Relaxed point defects in Hg2MgCdTe4 (I-42m)

Each is one defect in a periodic cell, named by the atoms that it adds and removes. Nearby atoms may have rearranged, and its site needn't be the most stable one. Unless it was free, the lattice is the bulk crystal's, which may come from another functional.

One Te vacancy (Cd6Hg12Mg6Te23, charge +2), relaxed in r2SCAN+rVV10:
47
Lattice="3.2563 -9.769 -6.477 3.2563 9.769 -6.477 9.769 -3.2563 6.477" pbc="T T T"
Hg 6.519 -3.338 -9.795
Hg 10.168 -0.391 -9.287
Hg 6.136 3.653 -9.307
Te 4.818 -4.873 -8.109
Te 8.087 -1.701 -8.06
Te 4.836 1.579 -8.073
Cd 6.907 -6.127 -6.844
Mg 3.296 -3.216 -6.492
Mg 9.74 3.228 -6.457
Mg 9.743 -3.273 -6.441
Cd 6.564 0.045 -6.443
Cd 12.998 -0.011 -6.421
Cd 6.486 6.464 -6.419
Te 4.871 -1.605 -4.92
Te 11.321 -1.616 -4.883
Te 4.873 4.784 -4.885
Te 14.651 -4.866 -4.836
Te 8.178 -4.85 -4.777
Te 8.183 1.645 -4.848
Hg 9.886 -6.555 -3.269
Hg 12.919 -3.235 -3.281
Hg 6.487 -3.14 -3.258
Hg 3.218 0.029 -3.327
Hg 9.759 6.48 -3.273
Hg 9.775 0.017 -3.168
Hg 6.561 3.238 -3.204
Te 11.363 -11.353 -1.636
Te 8.179 -8.063 -1.57
Te 11.418 -4.905 -1.591
Te 4.964 -4.846 -1.574
Te 1.687 -1.649 -1.634
Te 8.115 -1.599 -1.577
Te 4.894 1.553 -1.628
Te 11.442 1.636 -1.592
Te 8.116 4.925 -1.578
Mg 12.647 6.132 -0.423
Cd 9.724 -3.296 -0.028
Mg 6.529 0.022 0.001
Mg 13.002 -0.027 -0.02
Cd 9.776 3.269 -0.009
Te 11.436 -8.104 1.535
Te 4.903 -1.614 1.547
Te 11.38 -1.639 1.53
Te 8.108 -4.924 1.584
Te 8.161 1.591 1.559
Hg 9.768 -6.513 3.206
Hg 9.794 -0.051 3.169

One Mg vacancy (Cd6Hg12Mg5Te24, charge -2), relaxed in r2SCAN+rVV10:
47
Lattice="3.2563 -9.769 -6.477 3.2563 9.769 -6.477 9.769 -3.2563 6.477" pbc="T T T"
Hg 6.355 -3.17 -9.805
Te 4.877 -4.881 -8.083
Te 8.15 -1.649 -8.113
Te 4.867 1.665 -8.112
Mg 9.767 -3.245 -6.503
Cd 6.509 0.009 -6.514
Mg 3.257 3.245 -6.478
Cd 6.447 -6.581 -6.402
Te 4.689 -8.332 -5.113
Te 14.851 -4.699 -5.083
Te 8.157 -4.88 -4.898
Te 11.403 -1.668 -4.888
Te 4.851 -1.638 -4.886
Te 8.157 1.651 -4.883
Te 4.852 4.888 -4.885
Hg 6.397 -9.644 -3.362
Hg 3.397 -6.611 -3.37
Hg 13.15 -3.394 -3.329
Hg 9.779 -6.537 -3.221
Hg 6.509 -3.262 -3.236
Hg 9.823 0.005 -3.241
Hg 6.501 3.295 -3.218
Hg 3.152 -0.14 -3.134
Te 8.099 -8.152 -1.6
Te 4.881 -4.918 -1.602
Te 11.434 -4.89 -1.596
Te 8.133 -1.604 -1.586
Te 4.88 1.61 -1.605
Te 11.434 1.642 -1.587
Te 8.159 4.912 -1.586
Te 11.578 -11.58 -1.392
Te 1.445 -1.44 -1.383
Cd 9.83 -9.835 -0.086
Cd 3.191 -3.199 -0.082
Mg 6.535 -6.494 0.014
Mg 13.023 -6.549 -0.002
Cd 9.777 -3.26 0.048
Mg 6.493 0.013 0.002
Cd 9.844 3.321 0.096
Te 11.4 -8.135 1.6
Te 8.123 -4.901 1.646
Te 4.89 -1.612 1.593
Te 11.425 -1.604 1.632
Te 8.152 1.597 1.599
Hg 9.936 -6.42 3.335
Hg 6.596 -3.087 3.326
Hg 9.645 -0.102 3.358

One interstitial Te atom (Cd6Hg12Mg6Te25, charge -2), relaxed in r2SCAN+rVV10:
49
Lattice="3.2563 -9.769 -6.477 3.2563 9.769 -6.477 9.769 -3.2563 6.477" pbc="T T T"
Hg 6.487 -2.824 -9.785
Hg 9.826 -0.187 -9.287
Te 4.856 1.761 -8.017
Te 8.079 -1.764 -7.781
Te 4.552 -6.131 -7.369
Mg 3.633 -8.793 -6.727
Cd 6.321 6.556 -6.505
Mg 9.897 -3.284 -6.357
Cd 6.393 0.06 -6.379
Cd 13.136 0.007 -6.342
Cd 6.959 -6.662 -6.202
Te 15.08 -4.081 -5.193
Te 4.663 -1.756 -5.105
Te 8.144 1.69 -4.873
Te 11.383 -1.555 -4.773
Te 4.804 4.93 -4.782
Te 8.276 -4.763 -4.706
Te 5.254 -8.227 -4.486
Te 13.775 -7.219 -3.528
Hg 6.364 -3.151 -3.383
Hg 3.079 -0.066 -3.37
Hg 13.177 -3.276 -3.301
Hg 9.834 -6.651 -3.197
Hg 3.374 -6.536 -3.249
Hg 6.496 3.308 -3.201
Hg 9.662 6.366 -3.244
Hg 9.743 0.116 -3.121
Te 11.202 -11.294 -1.861
Te 4.849 1.468 -1.77
Te 8.06 -1.645 -1.65
Te 11.489 -4.917 -1.645
Te 4.874 -4.77 -1.561
Te 1.452 -1.426 -1.539
Te 11.393 1.747 -1.498
Te 8.169 4.815 -1.464
Te 8.205 -8.098 -1.406
Mg 13.2 -6.883 -0.492
Cd 9.749 -3.35 -0.144
Mg 6.193 -0.288 -0.119
Mg 6.47 -6.445 -0.015
Mg 12.97 0.077 0.072
Cd 10.066 3.547 0.337
Te 7.561 1.722 1.06
Te 11.279 -1.624 1.47
Te 11.553 -8.047 1.611
Te 8.129 -4.919 1.58
Te 4.728 -1.729 1.689
Hg 9.205 -0.01 2.611
Hg 9.825 -6.544 3.221

One interstitial Te atom (Cd6Hg12Mg6Te25, charge -1, atomic moments summing to 0.6 μB), relaxed in r2SCAN+rVV10:
49
Lattice="3.2563 -9.769 -6.477 3.2563 9.769 -6.477 9.769 -3.2563 6.477" pbc="T T T"
Hg 6.691 -2.966 -9.886
Hg 9.837 -0.139 -9.465
Te 4.856 1.734 -8.041
Te 8.134 -1.704 -7.879
Te 4.424 -6.103 -7.21
Mg 3.483 -9.044 -6.715
Mg 9.892 -3.253 -6.425
Cd 6.462 0.074 -6.435
Mg 3.237 3.32 -6.432
Cd 6.945 -6.682 -6.279
Te 14.964 -4.345 -5.134
Te 4.735 -1.702 -5.084
Te 8.175 1.686 -4.883
Te 4.934 4.895 -4.884
Te 8.256 -4.772 -4.802
Te 11.4 -1.57 -4.811
Te 5.093 -8.19 -4.594
Hg 6.39 -3.193 -3.385
Hg 3.07 -0.104 -3.405
Hg 13.141 -3.268 -3.291
Hg 9.611 6.36 -3.267
Hg 3.274 -6.466 -3.25
Hg 9.764 0.074 -3.161
Hg 6.581 3.308 -3.177
Hg 12.986 3.263 -3.205
Te 13.945 -7.346 -3.114
Hg 9.812 -6.488 -3.141
Te 11.14 -11.343 -1.779
Te 4.829 1.522 -1.829
Te 8.061 -1.63 -1.678
Te 4.885 -4.79 -1.603
Te 11.47 -4.84 -1.59
Te 1.478 -1.457 -1.556
Te 8.156 -8.065 -1.501
Te 11.372 1.699 -1.481
Te 8.197 4.806 -1.45
Mg 13.151 -6.76 -0.346
Mg 6.286 -0.132 -0.203
Cd 9.721 -3.268 -0.096
Cd 3.175 -3.156 -0.057
Mg 6.477 -6.44 -0.024
Cd 9.806 -9.678 0.105
Cd 9.99 3.328 0.421
Te 7.677 1.749 1.214
Te 11.297 -1.575 1.507
Te 11.449 -7.988 1.637
Te 8.111 -4.888 1.576
Te 4.838 -1.634 1.604
Hg 9.184 -0.098 2.711

One interstitial Hg atom (Cd6Hg13Mg6Te24, charge +2), relaxed in r2SCAN+rVV10:
49
Lattice="3.2563 -9.769 -6.477 3.2563 9.769 -6.477 9.769 -3.2563 6.477" pbc="T T T"
Hg 9.737 -0.043 -9.783
Hg 6.556 -3.238 -9.716
Hg 6.552 3.214 -9.627
Te 4.914 -4.829 -8.059
Te 8.162 -1.628 -8.075
Te 4.851 1.64 -8.053
Cd 6.475 -6.547 -6.47
Mg 9.783 -3.217 -6.509
Mg 16.242 -3.213 -6.461
Cd 6.542 0.028 -6.501
Cd 13.024 -0.006 -6.471
Mg 9.791 3.206 -6.497
Mg 3.261 3.258 -6.486
Cd 6.504 6.507 -6.456
Te 8.198 -4.893 -4.954
Te 4.843 -1.629 -4.953
Te 4.843 -8.153 -4.875
Te 14.701 -4.882 -4.888
Te 11.411 -1.678 -4.891
Te 8.138 1.674 -4.89
Te 4.841 4.873 -4.904
Hg 6.309 -3.482 -3.478
Hg 9.774 -0.007 -3.39
Hg 13.101 -3.252 -3.276
Hg 6.506 3.312 -3.29
Hg 9.701 6.531 -3.222
Hg 9.567 -6.308 -2.982
Hg 3.486 -0.221 -2.975
Te 8.053 -1.682 -1.682
Te 11.471 1.685 -1.678
Te 11.374 -11.429 -1.602
Te 8.094 -8.197 -1.607
Te 11.48 -4.869 -1.591
Te 4.944 1.673 -1.588
Te 8.093 4.904 -1.604
Te 4.914 -4.902 -1.547
Te 1.564 -1.618 -1.542
Mg 12.996 -6.563 -0.01
Cd 9.759 -3.326 0.001
Mg 6.499 0.01 -0.007
Hg 9.77 0.002 -0.015
Cd 9.763 3.332 -0.006
Te 11.462 -8.2 1.601
Te 8.052 -4.885 1.585
Te 4.904 -1.61 1.562
Te 11.466 -1.678 1.666
Te 8.08 1.667 1.668
Hg 9.981 -6.315 2.965
Hg 9.795 -0.002 3.405

One interstitial Hg atom (Cd6Hg13Mg6Te24, charge +1, atomic moments summing to 0.6 μB), relaxed in r2SCAN+rVV10:
49
Lattice="3.2563 -9.769 -6.477 3.2563 9.769 -6.477 9.769 -3.2563 6.477" pbc="T T T"
Hg 6.55 -3.244 -9.722
Hg 6.524 3.213 -9.648
Te 4.914 -4.847 -8.066
Te 8.162 -1.628 -8.076
Te 4.828 1.646 -8.049
Cd 6.499 -6.556 -6.478
Mg 9.773 -3.232 -6.498
Mg 16.256 -3.238 -6.477
Cd 6.523 0.021 -6.495
Cd 13.024 -0.002 -6.47
Mg 9.771 3.237 -6.479
Cd 6.508 6.492 -6.46
Te 4.842 -8.16 -4.883
Te 8.182 -4.894 -4.941
Te 14.686 -4.882 -4.893
Te 11.4 -1.669 -4.89
Te 4.835 -1.634 -4.949
Te 8.137 1.667 -4.886
Te 4.837 4.853 -4.904
Hg 6.356 -3.419 -3.437
Hg 6.501 -9.795 -3.294
Hg 13.071 -3.268 -3.262
Hg 9.771 -0.005 -3.331
Hg 6.497 3.291 -3.264
Hg 9.722 6.52 -3.232
Hg 9.619 -6.38 -3.049
Hg 3.434 -0.141 -3.038
Te 8.011 -1.714 -1.735
Te 11.513 1.733 -1.733
Te 11.381 -11.427 -1.599
Te 8.079 -8.173 -1.575
Te 4.897 -4.915 -1.576
Te 11.435 -4.85 -1.578
Te 4.982 1.633 -1.551
Te 8.106 4.903 -1.598
Te 1.594 -1.626 -1.548
Mg 13.008 -6.535 -0.04
Cd 9.758 -3.241 0
Mg 6.566 -0.009 0.017
Hg 9.782 0.005 -0.005
Mg 12.976 0.004 -0.008
Cd 9.765 3.286 -0.01
Te 11.479 -8.18 1.565
Te 8.082 -4.86 1.563
Te 4.911 -1.611 1.564
Te 11.521 -1.718 1.725
Te 8.044 1.716 1.722
Hg 9.933 -6.373 3.021
Hg 9.791 -0.005 3.348

One interstitial Cd atom (Cd7Hg12Mg6Te24, charge +2), relaxed in r2SCAN+rVV10:
49
Lattice="3.2563 -9.769 -6.477 3.2563 9.769 -6.477 9.769 -3.2563 6.477" pbc="T T T"
Hg 9.731 -0.041 -9.774
Hg 6.544 -3.236 -9.713
Hg 6.56 3.218 -9.634
Te 4.899 -4.836 -8.07
Te 8.162 -1.636 -8.073
Te 4.868 1.631 -8.061
Cd 6.472 -6.538 -6.476
Mg 9.789 -3.218 -6.507
Mg 16.242 -3.21 -6.462
Cd 6.55 0.023 -6.496
Cd 13.025 -0.007 -6.472
Mg 9.789 3.204 -6.496
Mg 3.306 3.255 -6.483
Cd 6.504 6.508 -6.454
Te 8.195 -4.888 -4.954
Te 4.841 -1.63 -4.954
Te 4.849 -8.152 -4.88
Te 14.698 -4.875 -4.887
Te 11.405 -1.668 -4.886
Te 8.147 1.666 -4.885
Te 4.852 4.88 -4.887
Hg 6.307 -3.48 -3.476
Hg 9.779 -0.004 -3.356
Hg 13.091 -3.249 -3.276
Hg 6.524 3.31 -3.286
Hg 9.714 6.535 -3.219
Hg 9.56 -6.308 -2.987
Hg 3.478 -0.228 -2.978
Te 8.054 -1.665 -1.657
Te 11.383 -11.419 -1.606
Te 8.094 -8.196 -1.606
Te 11.474 -4.874 -1.595
Te 4.929 1.68 -1.603
Te 11.474 1.666 -1.647
Te 8.105 4.908 -1.601
Te 4.914 -4.9 -1.546
Te 1.561 -1.622 -1.539
Mg 12.993 -6.564 -0.012
Cd 9.757 -3.333 -0.001
Mg 6.456 0.012 -0.013
Cd 9.767 -0.002 -0.009
Cd 9.767 3.332 -0.004
Te 11.46 -8.2 1.603
Te 8.052 -4.889 1.585
Te 11.467 -1.668 1.638
Te 4.897 -1.613 1.573
Te 8.07 1.657 1.636
Hg 9.977 -6.319 2.97
Hg 9.787 0.002 3.362

Te in place of one Mg atom (Cd6Hg12Mg5Te25, charge +2), loosely relaxed in r2SCAN+rVV10:
48
Lattice="3.2563 -9.769 -6.477 3.2563 9.769 -6.477 9.769 -3.2563 6.477" pbc="T T T"
Hg 6.646 -3.355 -9.643
Hg 9.848 -0.105 -9.612
Hg 6.398 3.344 -9.616
Te 4.847 -4.838 -8.055
Te 8.138 -1.637 -8.029
Te 4.869 1.627 -8.039
Cd 6.521 -6.483 -6.525
Mg 9.737 -3.282 -6.465
Mg 9.753 3.246 -6.484
Cd 6.503 0 -6.42
Cd 12.982 0.029 -6.429
Cd 6.568 6.46 -6.414
Te 8.132 -4.884 -4.874
Te 4.872 -1.673 -4.869
Te 11.343 -1.644 -4.906
Te 8.163 1.65 -4.885
Te 4.878 4.828 -4.897
Te 4.91 -8.099 -4.752
Te 14.581 -4.966 -4.723
Hg 3.363 0.097 -3.307
Hg 12.919 3.178 -3.312
Hg 9.698 6.429 -3.301
Hg 9.757 -6.503 -3.244
Hg 6.552 -3.24 -3.225
Hg 12.914 -3.139 -3.16
Hg 9.751 0.004 -3.245
Hg 6.535 3.234 -3.239
Te 11.33 -11.276 -1.762
Te 1.725 -1.726 -1.735
Te 8.13 -8.107 -1.596
Te 4.924 -4.893 -1.61
Te 11.394 -4.905 -1.605
Te 8.129 -1.594 -1.594
Te 4.917 1.625 -1.571
Te 11.406 1.593 -1.591
Te 8.1 4.912 -1.589
Cd 9.734 3.234 -0.061
Mg 13.013 -6.468 -0.007
Cd 9.753 -3.256 -0.034
Mg 6.539 0.011 -0.008
Mg 13.02 -0.004 -0.013
Te 13.003 6.488 -0.021
Te 11.426 -8.11 1.566
Te 8.12 -4.896 1.562
Te 4.913 -1.587 1.576
Te 11.422 -1.636 1.555
Te 8.117 1.633 1.595
Hg 9.905 0.09 3.118

Te in place of one Mg atom (Cd6Hg12Mg5Te25, charge +1, atomic moments summing to 0.6 μB), loosely relaxed in r2SCAN+rVV10:
48
Lattice="3.2563 -9.769 -6.477 3.2563 9.769 -6.477 9.769 -3.2563 6.477" pbc="T T T"
Hg 6.701 -3.342 -9.578
Te 4.882 -4.838 -8.023
Te 8.215 -1.593 -8.033
Te 4.91 1.688 -8.038
Mg 9.772 -3.265 -6.469
Cd 6.48 -6.534 -6.428
Cd 6.51 -0.005 -6.45
Cd 12.959 0.074 -6.415
Cd 6.568 6.446 -6.411
Te 4.806 -8.226 -4.927
Te 8.151 -4.868 -4.892
Te 4.892 -1.67 -4.879
Te 11.362 -1.636 -4.878
Te 8.167 1.652 -4.884
Te 4.876 4.824 -4.879
Te 14.521 -5.037 -4.61
Hg 3.405 0.124 -3.31
Hg 13.03 3.18 -3.301
Hg 6.509 -9.696 -3.244
Hg 3.327 -6.535 -3.248
Hg 9.762 -6.486 -3.239
Hg 6.562 -3.255 -3.216
Hg 9.772 0.03 -3.228
Hg 6.565 3.252 -3.219
Hg 12.946 -3.111 -3.104
Te 11.284 -11.171 -1.774
Te 1.819 -1.746 -1.769
Te 8.11 -8.076 -1.592
Te 4.93 -4.901 -1.603
Te 11.387 -4.888 -1.577
Te 8.141 -1.593 -1.589
Te 11.415 1.639 -1.582
Te 4.926 1.66 -1.555
Te 8.142 4.925 -1.579
Te 12.588 6.095 -0.366
Mg 6.512 -6.49 0.02
Mg 13.01 -6.476 -0.002
Cd 9.726 -3.267 0.015
Mg 6.497 -0.029 -0.017
Mg 13.011 0.009 -0.017
Cd 9.717 3.222 0.011
Te 11.467 -8.148 1.575
Te 8.117 -4.897 1.635
Te 4.864 -1.579 1.588
Te 11.422 -1.622 1.563
Te 8.067 1.594 1.595
Hg 9.919 0.135 3.134
Hg 6.454 -3.241 3.197

Mg in place of one Te atom (Cd6Hg12Mg7Te23, charge +2), loosely relaxed in r2SCAN+rVV10:
48
Lattice="3.2563 -9.769 -6.477 3.2563 9.769 -6.477 9.769 -3.2563 6.477" pbc="T T T"
Hg 6.653 -3.313 -9.574
Hg 6.043 3.495 -9.393
Te 8.335 -1.511 -8.324
Te 4.798 -4.955 -8.155
Te 4.832 1.467 -8.046
Cd 6.799 -6.336 -6.893
Mg 9.67 -3.252 -6.611
Cd 6.658 -0.181 -6.564
Mg 3.303 -3.309 -6.503
Cd 12.995 -0.172 -6.385
Mg 9.867 3.169 -6.353
Cd 6.522 6.497 -6.319
Te 4.84 -1.634 -4.962
Te 11.224 -1.707 -4.883
Te 8.138 1.565 -4.915
Te 4.838 4.766 -4.905
Te 8.15 -4.995 -4.805
Te 14.734 -4.96 -4.835
Hg 5.603 -9.093 -4.251
Hg 12.989 -3.278 -3.413
Mg 6.497 -6.677 -3.345
Hg 6.511 -3.038 -3.294
Hg 3.209 0.026 -3.308
Hg 6.555 3.214 -3.292
Hg 12.948 3.27 -3.259
Hg 9.717 0.035 -3.182
Hg 9.526 6.607 -3.223
Hg 10.018 -6.822 -2.95
Te 4.966 1.463 -1.653
Te 11.393 -11.415 -1.618
Te 8.017 -8.286 -1.62
Te 4.984 -4.989 -1.639
Te 11.493 -4.913 -1.6
Te 1.709 -1.713 -1.638
Te 11.428 1.582 -1.595
Te 8.084 4.832 -1.566
Te 8.147 -1.66 -1.547
Mg 12.8 6.194 -0.301
Cd 9.736 -3.41 -0.003
Mg 13.01 -0.081 -0.039
Cd 9.792 3.229 0.016
Mg 6.44 -0.176 0.059
Te 11.366 -8.129 1.529
Te 11.375 -1.687 1.51
Te 8.085 1.547 1.513
Te 8.029 -4.841 1.688
Te 4.68 -1.475 1.715
Hg 9.724 -0.088 3.09

Mg in place of one Te atom (Cd6Hg12Mg7Te23, charge +4), relaxed in r2SCAN+rVV10:
48
Lattice="3.2563 -9.769 -6.477 3.2563 9.769 -6.477 9.769 -3.2563 6.477" pbc="T T T"
Hg 6.505 -3.561 -9.882
Mg 6.081 -0.415 -9.411
Hg 6.266 3.799 -9.364
Hg 10.299 -0.264 -9.329
Te 4.829 -4.872 -8.093
Te 8.127 -1.623 -8.103
Te 4.925 1.647 -8.093
Cd 6.92 -6.134 -6.828
Mg 3.343 -3.195 -6.478
Mg 9.775 3.256 -6.456
Cd 6.484 6.507 -6.472
Mg 9.792 -3.308 -6.388
Cd 6.638 0.092 -6.23
Te 14.565 -4.924 -4.926
Te 4.878 -1.575 -4.898
Te 11.287 -1.502 -4.931
Te 4.986 4.748 -4.925
Te 8.15 -4.802 -4.776
Te 8.258 1.733 -4.775
Hg 9.884 -6.487 -3.343
Hg 12.671 -3.169 -3.273
Hg 3.273 0.128 -3.329
Hg 6.522 -3.053 -3.234
Hg 9.807 0.087 -3.088
Hg 6.606 3.262 -3.102
Te 11.409 -11.334 -1.664
Te 1.747 -1.601 -1.686
Te 11.565 1.715 -1.65
Te 8.251 -7.989 -1.552
Te 11.427 -4.925 -1.573
Te 8.155 -1.549 -1.567
Te 4.936 1.577 -1.606
Te 8.172 5.035 -1.609
Te 5.037 -4.781 -1.545
Mg 12.581 6.025 -0.59
Cd 9.601 3.084 -0.222
Cd 9.738 -3.273 -0.05
Cd 9.79 -9.782 -0.003
Mg 6.543 0.026 0.024
Mg 12.968 0.054 0.02
Te 11.468 -8.114 1.487
Te 4.887 -1.601 1.526
Te 11.413 -1.629 1.494
Te 8.138 -4.89 1.559
Te 8.169 1.579 1.598
Hg 9.89 -6.418 3.096
Hg 6.575 -3.194 3.119
Hg 9.86 -0.061 3.156

Mg in place of one Te atom (Cd6Hg12Mg7Te23, charge -2), relaxed in r2SCAN+rVV10:
48
Lattice="3.2563 -9.769 -6.477 3.2563 9.769 -6.477 9.769 -3.2563 6.477" pbc="T T T"
Mg 6.762 0.321 -9.892
Hg 6.599 -3.371 -9.537
Te 8.203 -1.462 -8.16
Te 4.96 1.651 -8.017
Te 4.937 -4.916 -7.894
Mg 9.804 -3.126 -6.511
Mg 3.243 -3.262 -6.393
Mg 3.293 3.276 -6.445
Cd 6.478 -0.105 -6.326
Cd 6.469 -6.592 -6.035
Hg 5.59 -9.197 -5.41
Te 11.446 -1.556 -4.899
Te 8.245 1.637 -4.929
Te 4.919 4.907 -4.885
Te 14.601 -4.905 -4.753
Te 8.279 -4.714 -4.841
Te 4.862 -1.706 -4.715
Hg 4.312 -6.837 -4.004
Hg 6.546 3.175 -3.257
Hg 9.8 0.031 -3.197
Hg 9.609 -6.543 -3.081
Hg 12.918 -3.152 -3.085
Hg 3.327 0.056 -3.072
Hg 6.555 -3.353 -3.018
Te 7.887 -8.291 -1.798
Te 4.823 -4.986 -1.575
Te 1.614 -1.718 -1.644
Te 11.47 1.663 -1.569
Te 8.127 4.94 -1.588
Te 11.447 -11.411 -1.504
Te 11.388 -4.92 -1.519
Te 8.154 -1.55 -1.501
Te 4.942 1.745 -1.484
Cd 9.737 -9.538 -0.101
Mg 6.602 -6.521 -0.109
Cd 9.687 3.211 0.012
Mg 12.96 6.307 -0.043
Cd 3.435 -3.183 0.067
Cd 9.787 -3.227 0.095
Mg 6.448 -0.017 0.11
Te 11.548 -8.279 1.615
Te 8.093 -4.899 1.61
Te 11.473 -1.579 1.667
Te 8.093 1.622 1.701
Te 4.764 -1.428 1.783
Hg 9.877 -6.59 3.048
Hg 6.476 -3.136 3.212
Hg 9.81 0.038 3.336

Mg in place of one Te atom (Cd6Hg12Mg7Te23, charge -1, atomic moments summing to 0.4 μB), relaxed in r2SCAN+rVV10:
48
Lattice="3.2563 -9.769 -6.477 3.2563 9.769 -6.477 9.769 -3.2563 6.477" pbc="T T T"
Mg 6.814 0.326 -9.88
Hg 6.628 -3.385 -9.487
Te 8.223 -1.441 -8.156
Te 5.025 1.679 -8.09
Te 4.867 -4.914 -7.93
Mg 9.768 -3.15 -6.474
Mg 3.336 3.287 -6.479
Mg 3.214 -3.263 -6.365
Cd 6.47 -0.088 -6.333
Cd 6.435 -6.528 -6.147
Hg 5.587 -9.328 -5.432
Te 11.418 -1.559 -4.894
Te 8.176 1.659 -4.86
Te 4.921 4.903 -4.859
Te 8.229 -4.761 -4.813
Te 14.686 -4.845 -4.727
Te 4.868 -1.709 -4.728
Hg 4.437 -6.739 -4.01
Hg 9.784 0.039 -3.192
Hg 6.512 3.222 -3.174
Hg 12.904 -3.126 -3.079
Hg 3.301 0.045 -3.125
Hg 9.613 -6.566 -3.038
Hg 6.527 -3.346 -2.996
Te 7.867 -8.293 -1.77
Te 1.645 -1.769 -1.682
Te 11.475 1.661 -1.567
Te 8.131 4.959 -1.552
Te 11.441 -11.381 -1.535
Te 4.817 -4.987 -1.535
Te 11.395 -4.917 -1.526
Te 8.15 -1.555 -1.502
Te 4.882 1.687 -1.434
Mg 12.93 6.259 -0.193
Cd 9.717 -9.545 -0.085
Mg 6.578 -6.54 -0.059
Cd 9.744 3.248 0.02
Cd 3.437 -3.178 0.101
Cd 9.784 -3.233 0.082
Mg 6.49 -0.021 0.132
Te 11.551 -8.32 1.631
Te 8.095 -4.895 1.615
Te 11.498 -1.577 1.619
Te 8.112 1.67 1.688
Te 4.78 -1.416 1.796
Hg 9.852 -6.627 3.02
Hg 6.486 -3.15 3.222
Hg 9.799 0.012 3.25

Hg in place of one Te atom (Cd6Hg13Mg6Te23, charge +2), relaxed in r2SCAN+rVV10:
48
Lattice="3.2563 -9.769 -6.477 3.2563 9.769 -6.477 9.769 -3.2563 6.477" pbc="T T T"
Hg 6.534 -3.37 -9.75
Hg 10.095 -0.252 -9.379
Hg 6.234 3.592 -9.386
Te 4.833 -4.899 -8.061
Te 8.085 -1.64 -8.087
Te 4.867 1.576 -8.089
Cd 6.76 -6.28 -6.643
Mg 3.306 -3.206 -6.49
Mg 9.748 -3.222 -6.481
Cd 6.557 0.048 -6.41
Cd 13.016 -0.016 -6.418
Mg 9.759 3.255 -6.411
Cd 6.471 6.482 -6.406
Te 4.883 -1.613 -4.89
Te 11.328 -1.604 -4.873
Te 4.884 4.777 -4.864
Te 14.691 -4.863 -4.806
Te 8.206 -4.807 -4.795
Te 8.176 1.661 -4.82
Hg 5.27 -7.753 -4.452
Hg 9.874 -6.517 -3.259
Hg 12.925 -3.233 -3.282
Hg 3.243 0.046 -3.319
Hg 6.511 -3.152 -3.232
Hg 9.77 0.022 -3.16
Hg 6.549 3.242 -3.157
Hg 9.742 6.504 -3.246
Te 11.397 -11.348 -1.622
Te 11.428 -4.89 -1.584
Te 1.693 -1.626 -1.628
Te 8.125 -1.596 -1.559
Te 4.877 1.567 -1.581
Te 11.442 1.637 -1.582
Te 8.121 4.935 -1.558
Te 8.187 -8.041 -1.543
Te 4.969 -4.839 -1.544
Mg 12.747 6.221 -0.315
Cd 9.749 -3.28 -0.005
Mg 6.542 0.032 0.009
Mg 13.032 -0.019 -0.033
Cd 9.792 3.284 0.017
Te 11.453 -8.099 1.545
Te 11.412 -1.617 1.543
Te 8.126 -4.887 1.622
Te 4.898 -1.587 1.561
Te 8.16 1.615 1.585
Hg 9.771 -6.516 3.227
Hg 9.813 -0.027 3.17

Hg in place of one Te atom (Cd6Hg13Mg6Te23, charge -2), relaxed in r2SCAN+rVV10:
48
Lattice="3.2563 -9.769 -6.477 3.2563 9.769 -6.477 9.769 -3.2563 6.477" pbc="T T T"
Mg 6.499 -0.001 -12.679
Hg 8.61 -0.414 -10.986
Hg 5.996 2.065 -10.932
Hg 6.579 -3.196 -9.478
Te 4.868 -4.906 -7.962
Te 8.269 -1.476 -8.046
Te 4.981 1.771 -7.978
Cd 6.847 -6.22 -6.475
Mg 9.901 -3.067 -6.491
Mg 3.282 -3.205 -6.377
Cd 6.52 0.006 -6.414
Mg 3.307 3.302 -6.425
Te 11.578 -1.558 -4.863
Te 8.4 -4.624 -4.769
Te 4.938 -1.648 -4.765
Te 8.209 1.692 -4.846
Te 4.89 4.964 -4.834
Te 14.591 -4.969 -4.745
Hg 5.701 -7.214 -4.135
Hg 9.882 0.025 -3.268
Hg 3.242 -0.028 -3.182
Hg 6.533 3.313 -3.228
Hg 9.641 -6.544 -3.006
Hg 6.49 -3.35 -2.99
Hg 13.128 -3.191 -3.036
Te 4.749 -5.119 -1.752
Te 7.888 -8.275 -1.736
Te 8.194 -1.556 -1.568
Te 11.437 -11.416 -1.481
Te 11.429 -4.885 -1.522
Te 1.605 -1.571 -1.491
Te 4.937 1.627 -1.53
Te 11.447 1.661 -1.537
Te 8.164 4.936 -1.548
Mg 6.529 -6.484 -0.091
Cd 9.793 -9.481 -0.049
Cd 3.45 -3.296 -0.04
Cd 9.768 -3.246 0.074
Mg 6.543 -0.035 0.075
Cd 9.713 3.208 0.077
Te 8.107 -4.92 1.606
Te 4.932 -1.6 1.642
Te 11.454 -1.58 1.634
Te 11.489 -8.058 1.677
Te 8.067 1.621 1.719
Hg 9.852 -6.449 3.259
Hg 6.573 -3.186 3.252
Hg 9.737 -0.061 3.279
